Relaxed crystal structures

Pa2Os (I4/mcm), relaxed in r2SCAN+rVV10:
{"group": "I4/mcm", "cell": {"a": 6.749, "c": 5.729}, "sites": [["Pa", "8h", 0.1552, 0.6552, 0], ["Os", "4a", 0, 0, 0.25]]}

Zr2Ga3 (Fdd2), relaxed in r2SCAN+rVV10:
{"group": "Fdd2", "cell": {"a": 9.429, "b": 13.764, "c": 5.479}, "sites": [["Zr", "16b", 0.0715, 0.198, 0], ["Ga", "8a", 0, 0, 0.1419], ["Ga", "16b", 0.0703, 0.1169, 0.5094]]}

Co4Ni3 (P63/m), relaxed in r2SCAN+rVV10:
{"group": "P6_3/m", "cell": {"a": 6.53, "c": 3.976}, "sites": [["Co", "2c", "1/3", "2/3", 0.25], ["Co", "6h", 0.4771, 0.095, 0.25], ["Ni", "6h", 0.0483, 0.8115, 0.25]]}

Co4Ni3 (R-3m), relaxed in r2SCAN+rVV10:
{"group": "R-3m", "cell": {"a": 2.449, "c": 42.454}, "sites": [["Ni", "3a", 0, 0, 0], ["Co", "6c", 0, 0, 0.1433], ["Co", "6c", 0, 0, 0.2856], ["Ni", "6c", 0, 0, 0.4286]]}

Co4Ni3 (R3), relaxed in r2SCAN+rVV10:
{"group": "R3", "cell": {"a": 6.513, "c": 6.006}, "sites": [["Co", "3a", 0, 0, 0], ["Co", "9b", 0.1424, 0.4281, 0.0005], ["Ni", "9b", 0.8578, 0.572, 0.0001]]}

Co3Ni13 (Amm2), relaxed in r2SCAN+rVV10:
{"group": "Amm2", "cell": {"a": 4.902, "b": 8.025, "c": 8.496}, "sites": [["Co", "2a", 0, 0, 0], ["Co", "4c", 0.2482, 0, 0.2487], ["Ni", "2a", 0, 0, 0.4988], ["Ni", "2b", 0.5, 0, 0.0008], ["Ni", "2b", 0.5, 0, 0.4984], ["Ni", "4c", 0.2496, 0, 0.75], ["Ni", "4d", 0, 0.2488, 0.3342], ["Ni", "4e", 0.5, 0.2481, 0.3331], ["Ni", "8f", 0.2506, 0.2484, 0.0836]]}

Co3Ni13 (Im-3m), relaxed in r2SCAN+rVV10:
{"group": "Im-3m", "cell": {"a": 6.942}, "sites": [["Co", "6b", 0, 0.5, 0.5], ["Ni", "2a", 0, 0, 0], ["Ni", "24h", 0, 0.2504, 0.2504]]}
